Relaxed point defects in CsGaSi2Sb4Se12 (I-42d)

Each is one defect in a periodic cell, named by the atoms that it adds and removes. Nearby atoms may have rearranged, and its site needn't be the most stable one. Unless it was free, the lattice is the bulk crystal's, which may come from another functional.

Ga in place of one Se atom (Cs4Ga5Sb16Se47Si8, charge -2, atomic moments summing to 0.4 μB), loosely relaxed in r2SCAN+rVV10:
80
Lattice="0 0 -13.1502 14.2698 0 0 0 -14.2698 0" pbc="T T T"
Se 10.095 -9.583 -13.051
Se 4.291 -4.737 -13.057
Cs 7.137 -7.221 -13.022
Se 7.712 -12.282 -12.511
Se 6.534 -2.004 -12.527
Se 13.388 -12.454 -12.094
Se 1.239 -1.789 -12.095
Sb 11.2 -13.821 -11.753
Sb 3.198 -6.705 -11.646
Sb 11.032 -7.5 -11.542
Si 9.058 -10.78 -11.439
Si 5.34 -3.591 -11.401
Sb 3.297 -0.449 -11.426
Se 1.152 -5.304 -11.207
Se 13.127 -8.84 -11.023
Se 6.389 -5.195 -10.183
Se 8.019 -9.196 -10.141
Se 10.27 -12.052 -9.993
Ga 14.173 -6.928 -9.96
Se 4.174 -2.38 -9.863
Se 4.832 -11.421 -9.809
Ga 12.215 -0.946 -9.693
Se 9.411 -2.962 -9.569
Cs 7.289 -0.022 -9.607
Se 2.004 -13.579 -9.439
Se 12.287 -5.611 -9.331
Sb 13.547 -3.247 -9.019
Se 1.618 -8.033 -8.648
Sb 0.396 -10.236 -8.293
Si 3.548 -12.423 -8.217
Sb 6.72 -10.436 -8.222
Sb 7.5 -3.995 -8.12
Si 10.668 -1.753 -8.032
Se 5.292 -8.39 -7.773
Se 8.828 -6.123 -7.649
Se 5.095 -13.471 -6.903
Se 12.157 -2.992 -6.79
Se 2.311 -11.21 -6.743
Se 9.026 -0.956 -6.598
Cs 0.015 -0.025 -6.625
Se 11.259 -12.036 -6.483
Ga 6.975 -7.199 -6.542
Se 3.058 -2.291 -6.376
Se 1.289 -5.298 -6.301
Se 13.423 -9.151 -6.233
Se 5.776 -5.38 -5.562
Se 8.079 -8.956 -5.302
Si 12.382 -10.748 -4.975
Sb 10.207 -7.633 -4.874
Sb 3.654 -6.654 -4.883
Si 1.951 -3.689 -4.924
Sb 10.381 -13.905 -4.804
Sb 3.928 -0.382 -4.839
Se 6.057 -1.698 -4.349
Se 8.36 -12.464 -4.227
Se 13.595 -12.255 -3.77
Se 0.641 -2.137 -3.839
Se 11.264 -9.556 -3.387
Cs 14.192 -7.071 -3.442
Se 2.419 -10.069 -3.277
Se 3.067 -4.721 -3.223
Se 11.789 -4.152 -3.232
Ga 7.178 -14.231 -3.126
Se 5.205 -7.844 -2.836
Se 9.048 -6.455 -2.819
Se 5.378 -13.158 -1.98
Se 8.947 -1.11 -1.964
Sb 13.8 -3.25 -1.764
Sb 0.51 -11.067 -1.727
Si 3.622 -8.937 -1.697
Si 10.657 -5.332 -1.65
Sb 7.581 -3.194 -1.468
Sb 6.653 -11.036 -1.395
Se 1.884 -13.179 -1.35
Se 12.582 -1.075 -1.242
Se 2.007 -7.768 -0.568
Se 12.238 -6.501 -0.51
Ga 0.148 -14.255 -0.104
Se 4.617 -10.118 -0.013
Se 9.525 -4.226 -0.008

Ga in place of one Cs atom (Cs3Ga5Sb16Se48Si8, charge +2), loosely relaxed in r2SCAN+rVV10:
80
Lattice="0 0 -13.1502 14.2698 0 0 0 -14.2698 0" pbc="T T T"
Ga 14.241 -14.254 -13.045
Se 10.171 -9.636 -12.982
Se 6.562 -2.084 -12.809
Se 7.794 -12.269 -12.647
Se 1.145 -1.812 -12.006
Se 13.174 -12.475 -11.846
Sb 3.268 -6.725 -11.665
Si 5.372 -3.634 -11.587
Sb 11.128 -7.688 -11.517
Sb 3.256 -0.495 -11.462
Si 8.947 -10.724 -11.386
Sb 11.08 -13.838 -11.299
Se 13.345 -8.923 -11.063
Se 1.242 -5.346 -11.015
Se 6.451 -5.237 -10.381
Se 7.788 -9.098 -10.285
Se 4.255 -2.449 -9.994
Se 9.531 -3.041 -9.879
Se 10.049 -11.892 -9.775
Se 4.532 -11.189 -9.781
Ga 0.178 -7.12 -9.842
Cs 7.072 -0.007 -9.753
Se 1.999 -13.74 -9.403
Se 12.283 -0.778 -9.299
Se 1.81 -8.521 -8.765
Sb 0.089 -10.406 -8.66
Se 12.706 -6.167 -8.524
Sb 7.586 -3.994 -8.366
Sb 6.503 -10.21 -8.259
Sb 13.797 -3.871 -8.27
Si 3.443 -12.433 -8.246
Si 10.692 -2.012 -8.226
Se 5.223 -8.068 -7.733
Se 8.898 -6.082 -7.717
Se 5.114 -13.155 -6.863
Se 9.091 -1.013 -6.909
Se 1.883 -11.486 -6.747
Se 11.869 -3.172 -6.675
Se 12.343 -12.928 -6.601
Se 13.193 -9.306 -6.527
Ga 7.049 -7.066 -6.531
Se 0.974 -4.691 -6.211
Se 1.972 -1.087 -6.245
Ga 0.466 -13.361 -5.934
Se 7.984 -8.984 -5.375
Se 6.137 -5.122 -5.395
Si 12.575 -11.036 -5.207
Sb 10.267 -7.95 -4.971
Sb 3.875 -6.101 -4.801
Si 1.498 -2.98 -4.818
Sb 10.383 -0.326 -4.767
Sb 3.955 -13.969 -4.654
Se 5.706 -1.562 -4.556
Se 8.667 -12.699 -4.475
Se 13.908 -12.343 -3.779
Se 11.229 -10.077 -3.657
Cs 14.247 -7.203 -3.652
Se 0.102 -1.772 -3.54
Se 2.986 -3.978 -3.412
Ga 7.192 -0.027 -3.443
Se 2.628 -10.098 -3.34
Se 11.842 -4.289 -3.167
Se 5.106 -7.432 -2.871
Se 9.239 -6.843 -2.821
Se 8.922 -1.316 -2.351
Se 5.538 -13.107 -2.159
Si 3.666 -8.803 -1.771
Sb 0.789 -11.029 -1.724
Si 10.731 -5.566 -1.664
Sb 7.568 -3.442 -1.673
Sb 6.871 -10.981 -1.583
Sb 13.619 -3.218 -1.524
Se 1.865 -13.218 -1.065
Se 12.317 -1.096 -0.869
Se 1.987 -7.834 -0.567
Se 12.349 -6.618 -0.437
Se 4.853 -9.987 -0.215
Se 9.499 -4.372 -0.153
Cs 7.194 -7.214 -0.016
Se 4.2 -4.773 -0.022

Ga in place of one Cs atom (Cs3Ga5Sb16Se48Si8, charge +1, atomic moments summing to 0.7 μB), relaxed in r2SCAN+rVV10:
80
Lattice="0 0 -13.1502 14.2698 0 0 0 -14.2698 0" pbc="T T T"
Ga 14.255 -14.251 -13.095
Se 4.2 -4.792 -13.109
Se 10.123 -9.564 -13.002
Se 7.805 -12.264 -12.66
Se 6.49 -2.054 -12.713
Se 1.1 -1.815 -11.999
Se 13.181 -12.466 -11.903
Sb 3.258 -6.754 -11.624
Sb 11.102 -7.613 -11.532
Si 5.338 -3.626 -11.514
Si 8.939 -10.707 -11.42
Sb 3.206 -0.525 -11.399
Sb 11.095 -13.816 -11.315
Se 13.256 -8.913 -11.051
Se 1.223 -5.377 -11.001
Se 7.758 -9.115 -10.288
Se 6.469 -5.211 -10.329
Se 9.597 -3.015 -9.86
Se 4.187 -2.476 -9.917
Se 10.054 -11.874 -9.816
Se 4.515 -11.204 -9.77
Ga 0.105 -7.137 -9.841
Cs 7.063 -0.005 -9.765
Se 1.946 -13.732 -9.358
Se 12.321 -0.668 -9.283
Se 1.771 -8.463 -8.71
Se 12.627 -6.089 -8.596
Sb 0.136 -10.403 -8.494
Sb 6.513 -10.268 -8.269
Sb 7.66 -3.977 -8.336
Si 3.426 -12.443 -8.22
Sb 13.845 -3.869 -8.244
Si 10.743 -1.928 -8.224
Se 5.261 -8.12 -7.724
Se 8.937 -6.096 -7.737
Se 9.129 -0.922 -6.956
Se 5.095 -13.224 -6.876
Se 1.914 -11.507 -6.708
Se 11.936 -3.063 -6.664
Se 11.832 -12.565 -6.59
Ga 7.099 -7.101 -6.549
Se 13.27 -9.243 -6.396
Se 2.471 -1.592 -6.428
Se 0.917 -4.903 -6.219
Ga 0.355 -13.622 -6.138
Se 8.086 -8.98 -5.391
Se 6.139 -5.21 -5.388
Si 12.483 -10.928 -5.092
Sb 10.298 -7.831 -4.91
Si 1.685 -3.191 -4.932
Sb 10.477 -0.004 -4.927
Sb 3.915 -6.296 -4.827
Sb 3.928 -0.015 -4.768
Se 8.574 -12.612 -4.486
Se 5.877 -1.642 -4.55
Se 13.786 -12.373 -3.835
Se 0.325 -1.812 -3.754
Se 11.245 -9.891 -3.505
Cs 14.259 -7.164 -3.517
Se 3.012 -4.237 -3.405
Ga 7.239 -0.021 -3.38
Se 2.543 -10.102 -3.322
Se 11.836 -4.23 -3.211
Se 5.106 -7.564 -2.843
Se 9.193 -6.689 -2.821
Se 5.513 -13.111 -2.179
Se 8.925 -1.272 -2.218
Sb 0.647 -11.086 -1.79
Si 3.619 -8.873 -1.727
Si 10.716 -5.447 -1.659
Sb 13.713 -3.152 -1.693
Sb 6.825 -11.006 -1.592
Sb 7.54 -3.329 -1.615
Se 1.852 -13.193 -1.099
Se 12.392 -1.063 -1.038
Se 1.979 -7.85 -0.515
Se 12.325 -6.525 -0.444
Se 4.822 -10.035 -0.173
Se 9.491 -4.299 -0.118
Cs 7.174 -7.178 -0.007

Ga in place of one Si atom (Cs4Ga5Sb16Se48Si7, charge -3), relaxed in r2SCAN+rVV10:
80
Lattice="0 0 -13.1502 14.2698 0 0 0 -14.2698 0" pbc="T T T"
Se 4.086 -4.901 -13.055
Ga 0.061 -0.035 -13.082
Se 5.712 -1.81 -12.995
Se 7.791 -12.409 -12.797
Se 13.193 -12.507 -11.956
Se 1.233 -1.833 -12.041
Sb 11.007 -7.606 -11.691
Si 5.177 -3.514 -11.602
Ga 8.915 -10.732 -11.482
Sb 3.204 -6.801 -11.477
Sb 3.438 -0.599 -11.519
Sb 11.066 -13.812 -11.384
Se 13.072 -8.96 -11.071
Se 1.098 -5.447 -10.981
Se 6.666 -4.944 -10.597
Se 7.775 -9.027 -10.231
Cs 7.052 -0.043 -9.97
Ga 14.219 -7.248 -9.862
Se 4.104 -2.523 -9.869
Se 10.093 -12.008 -9.824
Se 9.58 -2.89 -9.799
Se 4.752 -11.151 -9.719
Se 1.701 -12.849 -9.563
Se 12.371 -0.734 -9.412
Se 1.742 -8.459 -8.84
Se 12.491 -6.095 -8.634
Sb 7.562 -3.845 -8.396
Si 3.4 -12.243 -8.232
Sb 0.428 -10.579 -8.198
Sb 6.701 -10.239 -8.228
Sb 13.844 -4 -8.16
Si 10.773 -1.803 -8.196
Se 8.895 -5.903 -7.752
Se 5.347 -8.145 -7.595
Se 4.921 -13.644 -7.23
Se 9.18 -0.698 -7.004
Cs 0.109 -14.229 -6.602
Se 11.938 -2.977 -6.634
Se 2.365 -11.158 -6.515
Ga 7.175 -7.025 -6.511
Se 2.952 -2.443 -6.518
Se 11.345 -11.947 -6.418
Se 13.475 -9.086 -6.068
Se 0.698 -5.172 -6.091
Se 8.309 -8.82 -5.394
Se 6.024 -5.29 -5.301
Sb 3.911 -0.44 -5.064
Sb 10.361 -13.888 -4.9
Si 12.446 -10.672 -4.875
Sb 3.95 -6.688 -4.866
Si 1.838 -3.585 -4.908
Sb 10.476 -7.61 -4.78
Se 6.015 -1.758 -4.562
Se 8.266 -12.532 -4.413
Se 13.595 -12.277 -3.695
Se 0.758 -1.976 -3.715
Se 11.24 -9.607 -3.259
Cs 0.044 -7.196 -3.278
Se 2.948 -4.766 -3.318
Ga 7.106 -0.052 -3.265
Se 2.398 -10.124 -3.182
Se 12.034 -4.136 -3.226
Se 9.151 -6.206 -2.962
Se 5.132 -7.853 -2.828
Se 5.275 -13.129 -2.254
Se 8.862 -1.151 -2.096
Sb 0.47 -11.104 -1.653
Si 10.78 -5.245 -1.684
Sb 6.722 -11.124 -1.592
Si 3.585 -9.003 -1.604
Sb 13.956 -3.209 -1.648
Sb 7.648 -3.345 -1.487
Se 1.815 -13.196 -1.153
Se 12.552 -1.162 -1.107
Se 12.311 -6.5 -0.544
Se 1.994 -7.915 -0.383
Cs 7.21 -7.139 -0.083
Se 4.803 -10.11 -0.047
Se 10.058 -9.482 -0.03
Se 9.684 -4.139 -0.041

Ga in place of one Sb atom (Cs4Ga5Sb15Se48Si8, charge -2), relaxed in r2SCAN+rVV10:
80
Lattice="0 0 -13.1502 14.2698 0 0 0 -14.2698 0" pbc="T T T"
Se 10.075 -9.442 -13.084
Se 4.179 -4.716 -13.069
Ga 14.233 -0.049 -13.105
Se 7.888 -12.229 -12.781
Se 6.46 -1.976 -12.735
Se 13.147 -12.414 -12.221
Se 1.111 -1.803 -11.901
Ga 10.906 -13.849 -11.681
Sb 3.24 -6.68 -11.566
Si 8.984 -10.678 -11.479
Sb 11.042 -7.561 -11.546
Si 5.339 -3.536 -11.504
Sb 3.196 -0.43 -11.471
Se 13.146 -8.899 -11.018
Se 1.15 -5.35 -10.999
Se 7.687 -9.088 -10.433
Se 6.478 -5.109 -10.315
Cs 7.315 -14.237 -9.929
Se 10.077 -11.812 -9.946
Ga -0.001 -7.121 -9.852
Se 4.25 -2.317 -9.927
Se 4.786 -11.339 -9.808
Se 9.562 -2.965 -9.77
Se 12.323 -0.736 -9.47
Se 2 -13.559 -9.421
Se 1.763 -8.253 -8.664
Se 12.49 -5.971 -8.723
Sb 6.761 -10.336 -8.353
Sb 7.645 -3.902 -8.274
Si 3.592 -12.451 -8.228
Si 10.81 -1.776 -8.243
Sb 0.448 -10.366 -8.138
Sb 13.784 -3.847 -8.141
Se 5.349 -8.302 -7.71
Se 8.908 -6.049 -7.743
Se 5.165 -13.608 -7.052
Se 9.168 -0.707 -7.027
Cs 14.216 -14.257 -6.568
Se 2.41 -11.32 -6.642
Ga 7.122 -7.151 -6.575
Se 11.85 -3.002 -6.605
Se 11.294 -11.858 -6.49
Se 2.957 -2.387 -6.518
Se 13.611 -9.183 -6.07
Se 0.699 -5.143 -6.141
Se 8.275 -8.911 -5.404
Se 5.996 -5.382 -5.405
Sb 10.351 -13.819 -5.002
Sb 3.922 -0.441 -5.015
Si 12.423 -10.732 -4.868
Sb 10.368 -7.562 -4.896
Sb 3.902 -6.727 -4.867
Si 1.825 -3.578 -4.939
Se 8.247 -12.487 -4.465
Se 6.012 -1.776 -4.445
Se 0.725 -1.996 -3.723
Se 13.424 -12.317 -3.59
Se 2.967 -4.764 -3.366
Ga 7.129 -14.253 -3.285
Se 11.303 -9.469 -3.336
Cs 0.034 -7.179 -3.26
Se 11.957 -4.219 -3.235
Se 2.269 -10.144 -3.131
Se 9.154 -6.397 -2.874
Se 5.091 -7.835 -2.826
Se 5.348 -13.15 -2.118
Se 8.926 -1.109 -2.146
Si 3.501 -9.016 -1.664
Si 10.735 -5.294 -1.652
Sb 13.898 -3.276 -1.692
Sb 6.668 -11.027 -1.59
Sb 7.608 -3.206 -1.602
Sb 0.233 -11.233 -1.368
Se 1.733 -13.294 -1.266
Se 12.476 -1.305 -1.033
Se 1.995 -7.821 -0.408
Se 12.286 -6.419 -0.421
Se 4.745 -10.073 -0.064
Cs 7.129 -7.071 -0.063
Se 9.542 -4.158 -0.08

Ga in place of one Sb atom (Cs4Ga5Sb15Se48Si8, charge -1, atomic moments summing to 0.5 μB), relaxed in r2SCAN+rVV10:
80
Lattice="0 0 -13.1502 14.2698 0 0 0 -14.2698 0" pbc="T T T"
Se 10.113 -9.501 -13.077
Se 4.17 -4.762 -13.076
Ga 14.224 -0.035 -13.098
Se 7.88 -12.267 -12.77
Se 6.421 -1.998 -12.756
Se 13.194 -12.441 -12.063
Se 1.114 -1.804 -11.931
Si 8.977 -10.706 -11.507
Sb 11.049 -7.58 -11.548
Sb 3.226 -6.699 -11.548
Si 5.317 -3.562 -11.517
Sb 3.201 -0.445 -11.462
Ga 11.213 -13.595 -11.257
Se 13.158 -8.901 -11.02
Se 1.137 -5.359 -11.004
Se 7.749 -9.122 -10.393
Se 6.47 -5.122 -10.32
Cs 7.217 -14.267 -9.939
Se 10.035 -11.847 -9.891
Se 4.218 -2.358 -9.934
Se 4.765 -11.328 -9.809
Ga 0 -7.129 -9.838
Se 9.54 -2.955 -9.801
Se 12.325 -0.737 -9.473
Se 2.001 -13.577 -9.413
Se 1.775 -8.25 -8.661
Se 12.482 -5.999 -8.7
Sb 6.717 -10.343 -8.325
Sb 7.624 -3.903 -8.286
Si 10.757 -1.785 -8.255
Si 3.586 -12.454 -8.224
Sb 0.459 -10.362 -8.14
Sb 13.795 -3.891 -8.14
Se 5.352 -8.268 -7.752
Se 8.917 -6.028 -7.745
Se 9.155 -0.66 -7.065
Se 5.163 -13.598 -7.041
Cs 14.23 -14.263 -6.572
Se 2.409 -11.32 -6.636
Ga 7.126 -7.142 -6.592
Se 11.848 -2.972 -6.635
Se 11.3 -11.857 -6.499
Se 2.947 -2.386 -6.523
Se 13.606 -9.151 -6.094
Se 0.683 -5.138 -6.124
Se 8.26 -8.911 -5.417
Se 6.008 -5.38 -5.401
Sb 10.335 -13.81 -5.012
Sb 3.919 -0.449 -5.015
Si 12.432 -10.704 -4.898
Sb 10.356 -7.57 -4.897
Sb 3.9 -6.702 -4.882
Si 1.818 -3.563 -4.934
Se 8.226 -12.489 -4.486
Se 6.005 -1.791 -4.459
Se 13.498 -12.294 -3.668
Se 0.707 -1.988 -3.72
Se 2.963 -4.756 -3.366
Se 11.303 -9.483 -3.345
Cs 0.015 -7.147 -3.261
Ga 7.127 -0.001 -3.306
Se 2.316 -10.141 -3.171
Se 11.92 -4.2 -3.23
Se 9.135 -6.419 -2.873
Se 5.091 -7.853 -2.846
Se 5.35 -13.159 -2.129
Se 8.914 -1.119 -2.149
Si 10.71 -5.303 -1.654
Sb 13.848 -3.239 -1.686
Sb 0.391 -11.155 -1.577
Sb 6.675 -11.049 -1.596
Si 3.525 -8.998 -1.639
Sb 7.584 -3.218 -1.622
Se 1.738 -13.28 -1.238
Se 12.457 -1.225 -1.069
Se 1.984 -7.844 -0.409
Se 12.269 -6.43 -0.43
Se 4.745 -10.099 -0.063
Se 9.511 -4.17 -0.088
Cs 7.13 -7.116 -0.048

Si in place of one Se atom (Cs4Ga4Sb16Se47Si9, charge -2), loosely relaxed in r2SCAN+rVV10:
80
Lattice="0 0 -13.1502 14.2698 0 0 0 -14.2698 0" pbc="T T T"
Cs 7.173 -7.28 -13.086
Se 4.313 -4.838 -13.085
Se 10.16 -9.611 -13.026
Se 7.82 -12.345 -12.62
Se 6.456 -2.02 -12.63
Se 13.196 -12.487 -12.118
Se 1.12 -1.797 -11.988
Sb 3.234 -6.751 -11.586
Sb 11.168 -14.021 -11.545
Si 9.082 -10.837 -11.458
Sb 11.004 -7.492 -11.546
Si 5.34 -3.63 -11.46
Sb 3.226 -0.506 -11.375
Se 1.223 -5.283 -11.203
Se 13.111 -8.77 -10.947
Se 6.464 -5.192 -10.252
Se 8 -9.246 -10.21
Se 10.203 -12.114 -9.941
Ga 14.157 -6.825 -9.945
Se 4.161 -2.473 -9.886
Se 4.813 -11.414 -9.836
Se 9.438 -2.948 -9.665
Cs 7.183 -0.068 -9.736
Se 12.275 -5.438 -9.455
Se 1.991 -13.604 -9.377
Si 12.362 -0.715 -9.391
Sb 13.526 -3.093 -9.004
Se 1.579 -7.917 -8.571
Sb 6.71 -10.431 -8.252
Si 3.553 -12.407 -8.224
Sb 0.405 -10.154 -8.232
Sb 7.546 -3.962 -8.189
Si 10.722 -1.763 -8.144
Se 5.299 -8.367 -7.835
Se 8.837 -6.102 -7.67
Se 5.104 -13.473 -6.93
Se 12.13 -2.928 -6.76
Se 9.068 -0.81 -6.824
Se 2.372 -11.138 -6.748
Ga 6.979 -7.193 -6.585
Cs 0.098 -14.223 -6.454
Se 11.301 -11.931 -6.487
Se 3.027 -2.311 -6.394
Se 1.245 -5.286 -6.212
Se 13.507 -9.12 -6.112
Se 5.78 -5.39 -5.574
Se 8.101 -8.948 -5.356
Sb 10.367 -13.866 -4.929
Si 12.381 -10.701 -4.907
Sb 10.216 -7.602 -4.912
Sb 3.655 -6.647 -4.867
Si 1.952 -3.665 -4.879
Sb 3.943 -0.406 -4.878
Se 6.072 -1.725 -4.422
Se 8.329 -12.468 -4.31
Se 0.655 -2.128 -3.761
Se 13.507 -12.247 -3.666
Se 11.24 -9.487 -3.358
Cs 0.028 -7.079 -3.333
Se 11.829 -4.194 -3.251
Ga 7.188 -14.26 -3.196
Se 2.398 -10.125 -3.22
Se 3.11 -4.703 -3.206
Se 9.027 -6.413 -2.883
Se 5.183 -7.876 -2.826
Se 5.393 -13.177 -2.033
Se 8.946 -1.16 -2.044
Sb 0.492 -11.095 -1.651
Si 3.626 -8.991 -1.662
Si 10.643 -5.336 -1.682
Sb 13.803 -3.303 -1.728
Sb 6.702 -11.073 -1.458
Sb 7.562 -3.23 -1.538
Se 1.831 -13.229 -1.272
Se 12.53 -1.173 -1.17
Se 2.02 -7.878 -0.466
Se 12.199 -6.521 -0.526
Se 4.695 -10.169 -0.022
Se 9.498 -4.237 -0.046
Ga 0.055 -0.006 -0.047

Si in place of one Se atom (Cs4Ga4Sb16Se47Si9, charge -1, atomic moments summing to 0.4 μB), loosely relaxed in r2SCAN+rVV10:
80
Lattice="0 0 -13.1502 14.2698 0 0 0 -14.2698 0" pbc="T T T"
Cs 7.142 -7.271 -13.06
Se 4.292 -4.791 -13.081
Se 10.158 -9.675 -13.029
Se 7.787 -12.351 -12.589
Se 6.486 -2.007 -12.606
Se 13.252 -12.509 -12.016
Se 1.164 -1.785 -12.022
Sb 11.181 -13.986 -11.61
Sb 10.995 -7.595 -11.609
Sb 3.209 -6.707 -11.607
Si 5.336 -3.604 -11.451
Si 9.064 -10.865 -11.427
Sb 3.256 -0.475 -11.407
Se 1.143 -5.288 -11.258
Se 13.119 -8.804 -10.948
Se 8.024 -9.256 -10.18
Se 6.446 -5.185 -10.248
Ga 14.17 -6.861 -9.962
Se 10.209 -12.15 -9.925
Se 4.155 -2.438 -9.887
Se 4.824 -11.409 -9.828
Cs 7.162 -0.071 -9.687
Se 9.422 -2.952 -9.607
Si 12.227 -1.076 -9.573
Se 1.997 -13.575 -9.417
Se 12.34 -5.453 -9.298
Sb 13.675 -3.281 -8.804
Se 1.614 -7.952 -8.637
Sb 0.424 -10.174 -8.256
Si 3.553 -12.403 -8.223
Sb 6.709 -10.442 -8.231
Sb 7.493 -3.999 -8.156
Si 10.656 -1.814 -8.038
Se 5.314 -8.361 -7.83
Se 8.849 -6.1 -7.679
Se 5.1 -13.459 -6.917
Se 2.36 -11.15 -6.746
Se 12.13 -2.924 -6.68
Se 9.075 -0.794 -6.75
Cs 0.047 -14.198 -6.56
Ga 6.998 -7.2 -6.579
Se 11.294 -11.949 -6.469
Se 3.005 -2.257 -6.407
Se 1.16 -5.226 -6.295
Se 13.493 -9.103 -6.169
Se 5.822 -5.377 -5.568
Se 8.103 -8.956 -5.35
Si 12.413 -10.69 -4.934
Sb 10.214 -7.609 -4.894
Sb 3.684 -6.62 -4.888
Si 1.903 -3.642 -4.937
Sb 3.937 -0.384 -4.862
Sb 10.4 -13.844 -4.845
Se 6.068 -1.714 -4.425
Se 8.345 -12.462 -4.273
Se 0.632 -2.089 -3.798
Se 13.57 -12.231 -3.712
Se 11.274 -9.495 -3.37
Cs -0.001 -7.042 -3.39
Se 3.072 -4.669 -3.264
Ga 7.185 -14.261 -3.185
Se 2.416 -10.097 -3.247
Se 11.803 -4.173 -3.223
Se 5.178 -7.836 -2.868
Se 9.025 -6.436 -2.855
Se 5.391 -13.177 -2.024
Se 8.946 -1.151 -2.029
Sb 13.798 -3.254 -1.75
Sb 0.524 -11.055 -1.693
Si 3.636 -8.954 -1.683
Si 10.637 -5.346 -1.661
Sb 6.696 -11.074 -1.455
Sb 7.565 -3.224 -1.522
Se 1.847 -13.191 -1.265
Se 12.541 -1.107 -1.193
Se 2.024 -7.827 -0.509
Se 12.207 -6.548 -0.533
Ga 0.085 -14.258 -0.054
Se 4.693 -10.132 -0.035
Se 9.493 -4.243 -0.028

Si in place of one Ga atom (Cs4Ga3Sb16Se48Si9, charge +1), relaxed in r2SCAN+rVV10:
80
Lattice="0 0 -13.1502 14.2698 0 0 0 -14.2698 0" pbc="T T T"
Se 10.105 -9.515 -13.102
Cs 7.138 -7.135 -13.146
Se 4.164 -4.755 -13.097
Se 7.852 -12.289 -12.711
Se 6.426 -1.981 -12.712
Se 13.2 -12.596 -12.031
Se 1.073 -1.685 -12.039
Sb 11.065 -7.589 -11.569
Sb 3.206 -6.684 -11.567
Si 8.989 -10.712 -11.523
Si 5.287 -3.557 -11.525
Sb 11.023 -13.89 -11.437
Sb 3.244 -0.382 -11.443
Se 13.163 -8.924 -11.048
Se 1.107 -5.348 -11.046
Se 7.879 -9.151 -10.288
Se 6.391 -5.121 -10.289
Se 10.172 -11.905 -9.97
Se 4.101 -2.365 -9.973
Ga 0.002 -7.138 -9.871
Se 4.76 -11.306 -9.793
Se 9.51 -2.961 -9.795
Cs 7.139 -0.002 -9.847
Se 1.997 -13.555 -9.433
Se 12.278 -0.719 -9.433
Se 1.784 -8.24 -8.692
Se 12.489 -6.033 -8.696
Sb 6.699 -10.354 -8.263
Sb 7.575 -3.916 -8.265
Si 3.574 -12.428 -8.212
Sb 0.45 -10.337 -8.172
Sb 13.82 -3.934 -8.173
Si 10.698 -1.843 -8.212
Se 5.365 -8.252 -7.76
Se 8.905 -6.019 -7.761
Se 5.136 -13.576 -7.015
Se 9.137 -0.694 -7.016
Se 2.375 -11.304 -6.643
Ga 7.137 -7.137 -6.574
Se 11.9 -2.962 -6.642
Cs 0.001 0 -6.578
Se 11.309 -11.896 -6.506
Se 2.963 -2.378 -6.515
Se 13.576 -9.134 -6.135
Se 0.701 -5.143 -6.143
Se 8.252 -8.911 -5.391
Se 6.019 -5.366 -5.391
Sb 10.34 -13.821 -4.978
Sb 3.929 -0.457 -4.983
Si 12.432 -10.698 -4.937
Sb 10.351 -7.574 -4.885
Sb 3.917 -6.699 -4.882
Si 1.843 -3.578 -4.945
Se 8.241 -12.487 -4.463
Se 6.033 -1.781 -4.461
Se 13.561 -12.277 -3.719
Se 0.708 -2.001 -3.731
Se 11.309 -9.512 -3.359
Se 2.96 -4.759 -3.358
Ga 7.135 -14.267 -3.285
Cs 0.002 -7.135 -3.302
Se 2.373 -10.167 -3.18
Se 11.9 -4.109 -3.186
Se 5.126 -7.876 -2.858
Se 9.147 -6.397 -2.859
Se 5.348 -13.164 -2.106
Se 8.92 -1.109 -2.107
Sb 0.388 -11.021 -1.714
Sb 13.885 -3.252 -1.723
Sb 6.685 -11.066 -1.582
Si 3.563 -8.984 -1.624
Si 10.709 -5.285 -1.626
Sb 7.587 -3.209 -1.584
Se 1.681 -13.199 -1.124
Se 12.605 -1.071 -1.123
Se 1.984 -7.846 -0.44
Se 12.287 -6.421 -0.44
Se 4.758 -10.107 -0.048
Se 9.515 -4.166 -0.048
Si 0.007 0.001 0
